Relaxed structures from a DFT study of SiH(NMe2)3 adsorbed on hydroxylated bixbyite Y2O3(111), with 3.1 bridging OH per nm²

They can include metastable forms and reference structures, such as a clean host or a free molecule. Learned potentials proposed many of the starting structures, and made any amorphous part.

A slab (C6H31N3O78SiY48), relaxed in r2SCAN+rVV10 with the first 49 atoms held:
167
Lattice="14.9658 0 0 -7.4829 12.9608 0 0 0 32" pbc="T T F"
H -1.825 3.313 5.002
H 5.525 9.718 5.001
H -3.696 12.884 5
H 0.259 6.599 5.153
H -1.896 9.438 5.152
H 1.629 9.884 5.155
O -1.912 3.443 5.949
O 5.454 9.578 5.948
O -3.539 12.895 5.947
O 0.044 6.606 6.089
O -1.782 9.615 6.089
O 1.737 9.692 6.09
O 3.625 6.319 6.573
O -3.821 6.657 6.573
O 0.195 12.936 6.573
O 10.947 0.073 6.771
O 9.253 3.142 6.771
O 2.075 3.438 6.77
O 5.58 3.372 6.772
O 7.615 6.438 6.772
O 9.425 9.44 6.77
Y -1.958 5.545 7.085
Y 3.656 8.487 7.086
Y -1.699 11.879 7.085
Y 3.739 2.058 7.239
Y 7.326 2.067 7.162
Y 11.31 2.204 7.24
Y 9.509 5.306 7.162
Y 5.612 5.577 7.162
Y 7.397 8.688 7.24
Y 1.765 5.472 7.426
Y -0.001 8.637 7.362
Y -3.624 8.691 7.426
Y 1.857 11.748 7.427
Y 0.221 2.395 7.503
Y -5.519 11.567 7.505
Y 5.295 11.95 7.504
O 1.839 0.818 7.775
O 13.335 1.179 7.775
O 7.274 10.954 7.776
O 5.481 0.798 8.087
O 11.531 4.343 8.086
O -0.264 4.528 8.118
O 5.435 7.81 8.087
O 3.69 10.464 8.118
O -3.429 10.92 8.118
O -1.657 7.545 8.301
O 1.773 7.75 8.301
O -0.12 10.617 8.302
O 7.574 2.323 9.306
O 5.722 5.246 9.31
O 9.176 5.424 9.322
O 11.03 1.932 9.475
O 3.646 2.442 9.47
O 7.78 8.58 9.485
O 2.049 5.149 9.634
O 1.991 12.148 9.638
O 0.228 2.145 9.729
O -4.049 8.604 9.655
O -5.74 11.687 9.738
O 5.51 12.079 9.738
Y 2.108 0.947 10.105
Y 13.094 1.345 10.111
Y 7.267 10.657 10.123
Y 5.626 1.339 10.183
Y 10.992 4.203 10.191
Y 5.848 7.411 10.196
Y 0.012 4.314 10.321
Y -3.751 10.784 10.333
Y 3.728 10.806 10.305
Y 7.492 4.335 10.382
Y 9.133 1.218 10.477
Y 3.981 4.435 10.47
Y 1.878 7.285 10.521
Y 9.324 7.315 10.547
Y -2.103 7.688 10.529
Y 0.219 10.935 10.534
O -0.217 6.476 10.889
O 1.977 9.516 10.901
O -1.757 9.911 10.903
O 4.033 0.016 10.995
O 12.93 3.48 11.012
O 5.487 9.465 10.991
O 7.195 0.059 11.186
O 11.29 6.215 11.22
O 3.942 6.692 11.162
O 5.79 3.224 11.381
O 9.283 3.378 11.377
O 7.392 6.345 11.449
O 13.194 0.86 12.343
O 1.649 1.113 12.328
O 7.621 10.909 12.405
O 0.274 4.121 12.533
O 3.778 11.134 12.526
O 9.55 0.822 12.576
O 3.433 4.273 12.559
O -4.064 10.661 12.551
O 9.393 7.89 12.679
O 1.645 7.454 12.848
O -1.806 7.785 12.798
O 0.214 10.639 12.852
Y -0.203 6.24 13.128
Y 2.175 9.635 13.125
Y -1.75 3.157 13.218
Y 5.584 9.94 13.153
Y -1.965 10.009 13.158
Y -3.845 12.919 13.203
Y -7.461 12.944 13.271
Y 3.672 6.404 13.389
Y -3.712 6.597 13.428
Y 0.101 12.897 13.422
Y 9.371 3.021 13.524
Y 5.462 3.321 13.526
Y 11.333 0.155 13.583
Y 1.959 3.077 13.568
Y 7.715 6.526 13.676
O 4.049 8.55 13.784
Y 9.32 9.742 13.778
O 7.359 2.185 13.92
O -2.067 5.204 13.879
O 9.428 5.218 13.853
O 5.726 5.482 13.865
O -1.93 12.151 13.859
O 3.821 1.974 14.09
O 11.369 2.307 14.101
O -0.039 2.021 14.548
O 7.105 8.853 14.484
O 5.75 11.936 14.549
O -5.645 12.067 14.512
O -3.573 8.851 14.589
O 1.937 5.199 14.699
O 2.042 11.985 14.701
H 8.963 7.791 15.29
H -0.271 1.998 15.48
H -3.542 8.817 15.547
H 5.828 11.612 15.453
H -5.582 12.234 15.456
H 1.85 5.329 15.646
H 4.737 9.348 15.657
H 1.986 11.846 15.651
Si 7.607 8.466 16.025
N 7.294 6.722 16.362
H 5.199 6.929 16.387
H 5.787 5.278 16.549
H 9.289 6.073 16.513
N 8.909 9.611 16.615
H 8.089 4.793 16.66
C 4.95 9.487 16.717
H 7.755 11.372 16.726
C 5.976 6.316 16.841
C 8.307 5.836 16.921
H 10.272 8.045 16.938
N 6.32 9.196 17.038
H 4.661 10.512 17.02
H 4.249 8.815 17.248
C 8.588 10.891 17.237
H -5.496 11.547 17.2
C -4.931 9.033 17.336
H -4.043 9.678 17.27
H 5.891 6.386 17.934
H 8.347 5.898 18.02
H 8.325 10.801 18.298
H -5.148 8.915 18.409
C 6.482 9.079 18.469
H 7.492 8.749 18.73
H 5.78 8.35 18.904
H 6.3 10.034 18.986

A slab (C6H31N3O78SiY48), relaxed in r2SCAN+rVV10 with the first 49 atoms held:
167
Lattice="14.9658 0 0 -7.4829 12.9608 0 0 0 32" pbc="T T F"
H -1.825 3.313 5.002
H 5.525 9.718 5.001
H -3.696 12.884 5
H 0.259 6.599 5.153
H -1.896 9.438 5.152
H 1.629 9.884 5.155
O -1.912 3.443 5.949
O 5.454 9.578 5.948
O -3.539 12.895 5.947
O 0.044 6.606 6.089
O -1.782 9.615 6.089
O 1.737 9.692 6.09
O 3.625 6.319 6.573
O -3.821 6.657 6.573
O 0.195 12.936 6.573
O 10.947 0.073 6.771
O 9.253 3.142 6.771
O 2.075 3.438 6.77
O 5.58 3.372 6.772
O 7.615 6.438 6.772
O 9.425 9.44 6.77
Y -1.958 5.545 7.085
Y 3.656 8.487 7.086
Y -1.699 11.879 7.085
Y 3.739 2.058 7.239
Y 7.326 2.067 7.162
Y 11.31 2.204 7.24
Y 9.509 5.306 7.162
Y 5.612 5.577 7.162
Y 7.397 8.688 7.24
Y 1.765 5.472 7.426
Y -0.001 8.637 7.362
Y -3.624 8.691 7.426
Y 1.857 11.748 7.427
Y 0.221 2.395 7.503
Y -5.519 11.567 7.505
Y 5.295 11.95 7.504
O 1.839 0.818 7.775
O 13.335 1.179 7.775
O 7.274 10.954 7.776
O 5.481 0.798 8.087
O 11.531 4.343 8.086
O -0.264 4.528 8.118
O 5.435 7.81 8.087
O 3.69 10.464 8.118
O -3.429 10.92 8.118
O -1.657 7.545 8.301
O 1.773 7.75 8.301
O -0.12 10.617 8.302
O 7.571 2.316 9.309
O 5.703 5.24 9.309
O 9.173 5.398 9.309
O 11.025 1.928 9.477
O 3.641 2.443 9.479
O 7.782 8.58 9.478
O 2.046 5.153 9.643
O -4.038 8.606 9.645
O 1.991 12.152 9.643
O 0.228 2.145 9.733
O -5.736 11.685 9.735
O 5.505 12.08 9.733
Y 2.101 0.947 10.113
Y 13.092 1.341 10.112
Y 7.253 10.664 10.109
Y 5.617 1.343 10.19
Y 10.992 4.189 10.188
Y 5.839 7.419 10.188
Y 0.005 4.32 10.323
Y -3.742 10.791 10.324
Y 3.731 10.801 10.325
Y 7.482 4.318 10.362
Y 9.129 1.216 10.489
Y 3.972 4.44 10.489
Y 1.876 7.294 10.532
Y 9.346 7.296 10.489
Y -2.1 7.683 10.537
Y 0.226 10.938 10.536
O -0.225 6.482 10.909
O 1.971 9.521 10.904
O -1.753 9.906 10.909
O 4.026 0.023 11.013
O 12.928 3.47 11.007
O 5.493 9.459 11.004
O 7.187 0.066 11.19
O 11.317 6.189 11.19
O 3.947 6.697 11.183
O 5.785 3.23 11.397
O 9.273 3.393 11.396
O 7.388 6.332 11.397
O 13.183 0.864 12.351
O 1.645 1.11 12.355
O 7.624 10.978 12.35
O 0.27 4.112 12.528
O -4.047 10.659 12.534
O 3.777 11.131 12.534
O 9.534 0.832 12.588
O 3.434 4.284 12.593
O 9.477 7.84 12.591
O 1.65 7.455 12.83
O 0.194 10.656 12.845
O -1.834 7.803 12.858
Y -1.969 10.015 13.143
Y -1.764 3.151 13.211
Y -0.195 6.233 13.152
Y 2.172 9.65 13.154
Y 5.628 9.86 13.203
Y -3.864 12.904 13.22
Y -7.484 12.959 13.285
Y 3.644 6.428 13.413
Y -3.737 6.575 13.422
Y 0.092 12.906 13.428
Y 9.355 3.051 13.547
Y 5.449 3.331 13.549
Y 7.642 6.574 13.548
Y 11.309 0.14 13.585
Y 1.947 3.084 13.581
Y 9.179 9.726 13.576
O 7.347 2.194 13.933
O -2.067 5.191 13.876
O 9.39 5.266 13.931
O 5.706 5.5 13.941
O 4.025 8.566 13.861
O -1.948 12.145 13.888
O 3.809 1.969 14.106
O 11.353 2.312 14.101
O 7.28 8.676 14.112
O -0.051 2.03 14.567
O 5.75 11.903 14.565
O -5.697 11.983 14.565
O 1.842 5.228 14.677
O -3.9 8.718 14.708
O 2.027 12.009 14.705
H 1.055 9.044 15.225
H -0.291 2.034 15.497
H -0.746 7.671 15.468
H 5.858 11.698 15.497
H -5.574 12.186 15.496
H 1.678 5.51 15.582
H 1.92 11.717 15.618
H -3.75 8.735 15.657
H -0.401 10.782 15.789
H -0.654 6.002 16.086
H 4.505 7.386 16.111
H 4.728 9.691 16.238
C -0.61 7.063 16.37
Si 1.467 8.86 16.655
H 3.099 6.552 16.817
C -0.25 10.997 16.849
H -0.186 12.087 16.948
H -1.488 7.254 17.005
N 0.634 7.402 17.034
C 3.802 7.372 16.955
N 3.106 8.645 17.056
C 4.051 9.748 17.101
H 3.533 10.707 17.078
N 0.968 10.365 17.334
H -1.143 10.67 17.401
H 4.378 7.174 17.868
H 4.657 9.7 18.015
H 0.827 5.639 18.177
C 0.786 6.728 18.311
C 1.239 10.689 18.724
H 1.708 7.044 18.799
H 1.403 11.767 18.842
H -0.053 6.943 18.988
H 2.132 10.167 19.069
H 0.403 10.409 19.381

A slab (C6H31N3O78SiY48), relaxed in r2SCAN+rVV10 with the first 49 atoms held:
167
Lattice="14.9658 0 0 -7.4829 12.9608 0 0 0 32" pbc="T T F"
H -1.825 3.313 5.002
H 5.525 9.718 5.001
H -3.696 12.884 5
H 0.259 6.599 5.153
H -1.896 9.438 5.152
H 1.629 9.884 5.155
O -1.912 3.443 5.949
O 5.454 9.578 5.948
O -3.539 12.895 5.947
O 0.044 6.606 6.089
O -1.782 9.615 6.089
O 1.737 9.692 6.09
O 3.625 6.319 6.573
O -3.821 6.657 6.573
O 0.195 12.936 6.573
O 10.947 0.073 6.771
O 9.253 3.142 6.771
O 2.075 3.438 6.77
O 5.58 3.372 6.772
O 7.615 6.438 6.772
O 9.425 9.44 6.77
Y -1.958 5.545 7.085
Y 3.656 8.487 7.086
Y -1.699 11.879 7.085
Y 3.739 2.058 7.239
Y 7.326 2.067 7.162
Y 11.31 2.204 7.24
Y 9.509 5.306 7.162
Y 5.612 5.577 7.162
Y 7.397 8.688 7.24
Y 1.765 5.472 7.426
Y -0.001 8.637 7.362
Y -3.624 8.691 7.426
Y 1.857 11.748 7.427
Y 0.221 2.395 7.503
Y -5.519 11.567 7.505
Y 5.295 11.95 7.504
O 1.839 0.818 7.775
O 13.335 1.179 7.775
O 7.274 10.954 7.776
O 5.481 0.798 8.087
O 11.531 4.343 8.086
O -0.264 4.528 8.118
O 5.435 7.81 8.087
O 3.69 10.464 8.118
O -3.429 10.92 8.118
O -1.657 7.545 8.301
O 1.773 7.75 8.301
O -0.12 10.617 8.302
O 7.557 2.323 9.312
O 5.69 5.236 9.324
O 9.161 5.4 9.317
O 11.026 1.925 9.47
O 3.641 2.457 9.492
O 7.782 8.57 9.485
O -4.041 8.605 9.642
O 1.99 12.151 9.636
O 0.226 2.147 9.725
O 2.056 5.155 9.652
O -5.737 11.684 9.73
O 5.508 12.081 9.73
Y 2.098 0.949 10.106
Y 13.093 1.343 10.106
Y 7.254 10.661 10.108
Y 5.61 1.36 10.195
Y 10.989 4.192 10.186
Y 5.842 7.413 10.204
Y 0.002 4.324 10.311
Y -3.741 10.789 10.315
Y 3.737 10.802 10.317
Y 7.471 4.317 10.393
Y 9.126 1.216 10.476
Y 3.977 4.448 10.543
Y 1.877 7.304 10.523
Y 9.349 7.292 10.498
Y -2.084 7.691 10.527
Y 0.222 10.942 10.529
O -0.208 6.487 10.899
O 1.973 9.534 10.904
O -1.752 9.913 10.905
O 4.022 0.021 10.995
O 12.924 3.468 11.004
O 5.492 9.457 11.003
O 7.184 0.068 11.184
O 11.342 6.2 11.164
O 3.938 6.703 11.208
O 5.773 3.235 11.448
O 9.275 3.369 11.371
O 7.371 6.317 11.451
O 13.184 0.863 12.345
O 1.631 1.114 12.34
O 7.63 10.987 12.342
O 0.284 4.086 12.491
O -4.046 10.656 12.52
O 3.786 11.143 12.517
O 9.541 0.822 12.578
O 9.51 7.852 12.598
O 3.48 4.32 12.698
O 1.63 7.507 12.845
O -1.801 7.812 12.846
O 0.19 10.659 12.845
Y 2.179 9.704 13.146
Y -1.971 10.015 13.146
Y -1.756 3.148 13.204
Y -0.189 6.216 13.155
Y 5.635 9.851 13.206
Y -3.88 12.88 13.192
Y 7.48 12.958 13.283
Y -3.676 6.585 13.396
Y 0.083 12.904 13.41
Y 9.382 3.034 13.514
Y 3.521 6.489 13.453
Y 11.328 0.139 13.568
Y 1.923 3.081 13.58
Y 7.795 6.596 13.611
Y 9.188 9.747 13.574
Y 5.399 3.262 13.654
O 9.529 5.243 13.783
O 7.358 2.186 13.93
O -2.035 5.186 13.864
O 4.001 8.599 13.875
O -1.952 12.156 13.866
O 3.77 1.917 14.082
O 11.366 2.301 14.096
O 5.803 5.53 14.148
O 7.298 8.693 14.084
O -0.045 2.028 14.563
O 1.581 5.27 14.606
O 5.748 11.895 14.557
O -5.701 11.982 14.559
O -3.869 8.75 14.69
O 2.033 11.943 14.678
H -0.284 2.056 15.494
H 1.622 5.451 15.548
H 4.089 6.058 15.497
H 5.855 11.683 15.488
H -5.564 12.193 15.486
H -3.713 8.764 15.638
H 1.97 11.799 15.625
H 8.03 3.861 15.778
Si 5.561 5.644 15.87
N 7.424 5.858 16.081
H 6.751 2.594 16.203
N 5.077 3.917 16.215
H 9.327 4.968 16.222
H 8.951 7.29 16.294
C 8.278 4.72 16.405
H 3.727 7.845 16.466
H 3.262 2.927 16.609
H 3.157 4.707 16.611
H 7.316 7.888 16.645
H 5.25 1.913 16.778
C 5.867 2.819 16.791
C 7.979 7.032 16.751
C 3.776 3.857 16.889
N 5.197 6.621 17.311
C 4.085 7.525 17.445
H 8.175 4.403 17.455
H 6.157 3.012 17.834
H 8.179 6.862 17.819
H 3.888 3.865 17.982
H 3.24 7.083 18.007
H 4.387 8.43 17.995
H 6.528 5.519 18.502
C 5.754 6.282 18.599
H 6.197 7.149 19.113
H 4.977 5.879 19.269

A slab (C6H31N3O78SiY48), relaxed in r2SCAN+rVV10 with the first 49 atoms held:
167
Lattice="14.9658 0 0 -7.4829 12.9608 0 0 0 32" pbc="T T F"
H -1.825 3.313 5.002
H 5.525 9.718 5.001
H -3.696 12.884 5
H 0.259 6.599 5.153
H -1.896 9.438 5.152
H 1.629 9.884 5.155
O -1.912 3.443 5.949
O 5.454 9.578 5.948
O -3.539 12.895 5.947
O 0.044 6.606 6.089
O -1.782 9.615 6.089
O 1.737 9.692 6.09
O 3.625 6.319 6.573
O -3.821 6.657 6.573
O 0.195 12.936 6.573
O 10.947 0.073 6.771
O 9.253 3.142 6.771
O 2.075 3.438 6.77
O 5.58 3.372 6.772
O 7.615 6.438 6.772
O 9.425 9.44 6.77
Y -1.958 5.545 7.085
Y 3.656 8.487 7.086
Y -1.699 11.879 7.085
Y 3.739 2.058 7.239
Y 7.326 2.067 7.162
Y 11.31 2.204 7.24
Y 9.509 5.306 7.162
Y 5.612 5.577 7.162
Y 7.397 8.688 7.24
Y 1.765 5.472 7.426
Y -0.001 8.637 7.362
Y -3.624 8.691 7.426
Y 1.857 11.748 7.427
Y 0.221 2.395 7.503
Y -5.519 11.567 7.505
Y 5.295 11.95 7.504
O 1.839 0.818 7.775
O 13.335 1.179 7.775
O 7.274 10.954 7.776
O 5.481 0.798 8.087
O 11.531 4.343 8.086
O -0.264 4.528 8.118
O 5.435 7.81 8.087
O 3.69 10.464 8.118
O -3.429 10.92 8.118
O -1.657 7.545 8.301
O 1.773 7.75 8.301
O -0.12 10.617 8.302
O 7.572 2.315 9.309
O 5.704 5.24 9.308
O 9.173 5.397 9.309
O 11.025 1.927 9.477
O 3.641 2.443 9.478
O 7.782 8.58 9.478
O 2.046 5.153 9.642
O -4.038 8.606 9.645
O 1.991 12.152 9.644
O 0.228 2.145 9.733
O -5.736 11.685 9.735
O 5.505 12.08 9.733
Y 2.102 0.947 10.114
Y 13.092 1.341 10.111
Y 7.253 10.664 10.109
Y 5.617 1.342 10.19
Y 10.992 4.189 10.188
Y 5.839 7.419 10.188
Y 0.005 4.319 10.323
Y -3.742 10.791 10.324
Y 3.731 10.8 10.326
Y 7.483 4.317 10.362
Y 9.13 1.216 10.49
Y 3.972 4.44 10.488
Y 1.877 7.293 10.532
Y 9.346 7.296 10.489
Y -2.1 7.683 10.537
Y 0.226 10.937 10.536
O -0.225 6.482 10.909
O 1.971 9.521 10.904
O -1.753 9.906 10.909
O 4.026 0.022 11.012
O 12.929 3.469 11.007
O 5.493 9.459 11.004
O 7.187 0.065 11.19
O 11.317 6.189 11.19
O 3.948 6.696 11.182
O 5.786 3.23 11.397
O 9.274 3.393 11.396
O 7.389 6.332 11.397
O 13.182 0.864 12.351
O 1.645 1.111 12.355
O 7.624 10.978 12.35
O 0.27 4.112 12.529
O -4.048 10.659 12.534
O 3.777 11.131 12.534
O 9.533 0.83 12.589
O 3.435 4.283 12.591
O 9.477 7.84 12.591
O 1.651 7.454 12.828
O 0.193 10.654 12.846
O -1.833 7.803 12.859
Y -1.97 10.014 13.144
Y -1.763 3.151 13.211
Y -0.194 6.234 13.15
Y 2.171 9.649 13.156
Y 5.628 9.859 13.203
Y -3.865 12.904 13.219
Y 0 -0.001 13.284
Y 3.646 6.427 13.412
Y -3.736 6.574 13.422
Y 0.09 12.905 13.427
Y 9.355 3.05 13.548
Y 5.449 3.33 13.549
Y 7.643 6.573 13.547
Y 11.31 0.139 13.585
Y 1.948 3.086 13.584
Y 9.179 9.726 13.576
O 7.347 2.193 13.933
O -2.067 5.19 13.875
O 9.391 5.265 13.931
O 5.708 5.5 13.939
O 4.024 8.567 13.86
O -1.949 12.145 13.887
O 3.81 1.969 14.106
O 11.353 2.311 14.102
O 7.28 8.675 14.112
O -0.051 2.03 14.567
O 5.75 11.903 14.565
O -5.698 11.983 14.565
O 1.856 5.228 14.678
O -3.899 8.718 14.708
O 2.024 12 14.706
H 1.057 8.977 15.217
H -0.291 2.033 15.497
H -0.755 7.598 15.513
H 5.861 11.701 15.497
H -5.574 12.186 15.496
H 1.683 5.537 15.573
H 1.917 11.718 15.621
H -3.749 8.734 15.657
H -0.394 10.711 15.731
H -0.63 5.918 16.09
H 4.567 7.48 16.088
H 4.667 9.802 16.274
C -0.58 6.972 16.396
Si 1.464 8.798 16.65
H 3.196 6.559 16.75
C -0.302 10.904 16.802
C 3.861 7.405 16.925
H -0.259 11.992 16.927
N 0.688 7.304 17.018
H -1.433 7.145 17.069
N 3.107 8.642 17.063
C 4 9.784 17.146
H 3.438 10.718 17.176
N 0.897 10.275 17.332
H -1.219 10.555 17.299
H 4.436 7.2 17.837
H 4.622 9.722 18.049
H 0.938 5.52 18.115
C 0.89 6.605 18.275
H 1.825 6.92 18.738
C 1.107 10.58 18.737
H 1.259 11.657 18.879
H 0.072 6.796 18.983
H 1.99 10.059 19.11
H 0.248 10.284 19.355

A slab (C6H31N3O78SiY48), relaxed in r2SCAN+rVV10 with the first 49 atoms held:
167
Lattice="14.9658 0 0 -7.4829 12.9608 0 0 0 32" pbc="T T F"
H -1.825 3.313 5.002
H 5.525 9.718 5.001
H -3.696 12.884 5
H 0.259 6.599 5.153
H -1.896 9.438 5.152
H 1.629 9.884 5.155
O -1.912 3.443 5.949
O 5.454 9.578 5.948
O -3.539 12.895 5.947
O 0.044 6.606 6.089
O -1.782 9.615 6.089
O 1.737 9.692 6.09
O 3.625 6.319 6.573
O -3.821 6.657 6.573
O 0.195 12.936 6.573
O 10.947 0.073 6.771
O 9.253 3.142 6.771
O 2.075 3.438 6.77
O 5.58 3.372 6.772
O 7.615 6.438 6.772
O 9.425 9.44 6.77
Y -1.958 5.545 7.085
Y 3.656 8.487 7.086
Y -1.699 11.879 7.085
Y 3.739 2.058 7.239
Y 7.326 2.067 7.162
Y 11.31 2.204 7.24
Y 9.509 5.306 7.162
Y 5.612 5.577 7.162
Y 7.397 8.688 7.24
Y 1.765 5.472 7.426
Y -0.001 8.637 7.362
Y -3.624 8.691 7.426
Y 1.857 11.748 7.427
Y 0.221 2.395 7.503
Y -5.519 11.567 7.505
Y 5.295 11.95 7.504
O 1.839 0.818 7.775
O 13.335 1.179 7.775
O 7.274 10.954 7.776
O 5.481 0.798 8.087
O 11.531 4.343 8.086
O -0.264 4.528 8.118
O 5.435 7.81 8.087
O 3.69 10.464 8.118
O -3.429 10.92 8.118
O -1.657 7.545 8.301
O 1.773 7.75 8.301
O -0.12 10.617 8.302
O 7.57 2.313 9.308
O 5.696 5.242 9.31
O 9.172 5.397 9.308
O 11.024 1.928 9.478
O 3.642 2.445 9.478
O 7.779 8.579 9.479
O 2.047 5.159 9.643
O -4.038 8.604 9.644
O 1.99 12.149 9.644
O 0.23 2.148 9.732
O -5.735 11.684 9.733
O 5.506 12.081 9.733
Y 2.102 0.946 10.111
Y 13.093 1.344 10.109
Y 7.252 10.662 10.112
Y 5.617 1.342 10.188
Y 10.992 4.188 10.187
Y 5.836 7.422 10.191
Y 0.009 4.321 10.322
Y -3.741 10.791 10.322
Y 3.737 10.803 10.326
Y 7.477 4.319 10.355
Y 9.129 1.213 10.489
Y 3.969 4.44 10.496
Y 1.877 7.294 10.537
Y 9.344 7.294 10.488
Y -2.103 7.683 10.536
Y 0.226 10.935 10.537
O -0.223 6.486 10.911
O 1.976 9.52 10.911
O -1.75 9.904 10.909
O 4.027 0.021 11.005
O 12.936 3.477 11.001
O 5.489 9.459 11.012
O 7.185 0.059 11.19
O 11.317 6.187 11.191
O 3.943 6.701 11.196
O 5.784 3.23 11.398
O 9.267 3.393 11.386
O 7.386 6.331 11.395
O 13.18 0.875 12.341
O 1.648 1.111 12.345
O 7.628 10.972 12.344
O 0.275 4.121 12.531
O -4.043 10.655 12.527
O 3.768 11.138 12.533
O 9.53 0.828 12.59
O 3.427 4.282 12.598
O 9.477 7.835 12.588
O 1.64 7.465 12.858
O -1.837 7.802 12.857
O 0.198 10.645 12.856
Y -0.204 6.239 13.149
Y 2.181 9.661 13.149
Y -1.972 10.014 13.146
Y -1.747 3.155 13.203
Y 5.629 9.858 13.226
Y -3.864 12.904 13.211
Y 7.48 12.959 13.278
Y 3.649 6.431 13.428
Y -3.737 6.574 13.424
Y 0.085 12.904 13.427
Y 9.341 3.057 13.529
Y 5.442 3.329 13.549
Y 7.641 6.574 13.547
Y 11.323 0.149 13.582
Y 1.939 3.071 13.588
Y 9.18 9.726 13.566
O 7.341 2.189 13.936
O -2.061 5.195 13.887
O 9.388 5.266 13.936
O 5.706 5.498 13.933
O 4.012 8.572 13.887
O -1.948 12.144 13.879
O 3.806 1.965 14.108
O 11.344 2.344 14.064
O 7.288 8.674 14.112
O 5.759 11.88 14.516
O -5.675 11.983 14.539
O -0.057 2.008 14.567
O 1.863 5.217 14.707
O -3.908 8.717 14.702
O 2.017 11.983 14.708
H -0.376 1.934 15.483
H 5.785 11.819 15.481
H -5.561 12.196 15.468
H 1.778 5.344 15.656
H -3.755 8.733 15.65
H 1.981 11.856 15.66
H 11.676 0.671 16.119
H 12.195 3.006 16.056
H -1.296 3.885 16.483
H 7.644 11.234 16.657
H 0.284 0.025 16.901
C 12.906 3.198 16.866
H 5.598 10.077 17.211
H 9.72 1.12 17.254
N 13.527 1.946 17.316
C 7.394 12.058 17.337
Si 12.463 0.58 17.375
N 5.959 12.134 17.535
H 12.382 3.71 17.686
C 5.395 10.858 17.954
H 0.331 2.799 18.073
H 4.316 10.944 18.078
C 9.874 0.936 18.319
H 7.925 11.878 18.283
C -0.514 2.191 18.416
H 9.158 0.167 18.639
N 11.236 0.508 18.566
H -0.118 1.257 18.814
H 9.63 1.86 18.86
H 5.824 10.528 18.91
H -0.998 2.734 19.241
C 11.516 0.234 19.959
H 5.069 12.875 20.083
H 3.385 12.395 20.343
H 11.355 1.119 20.59
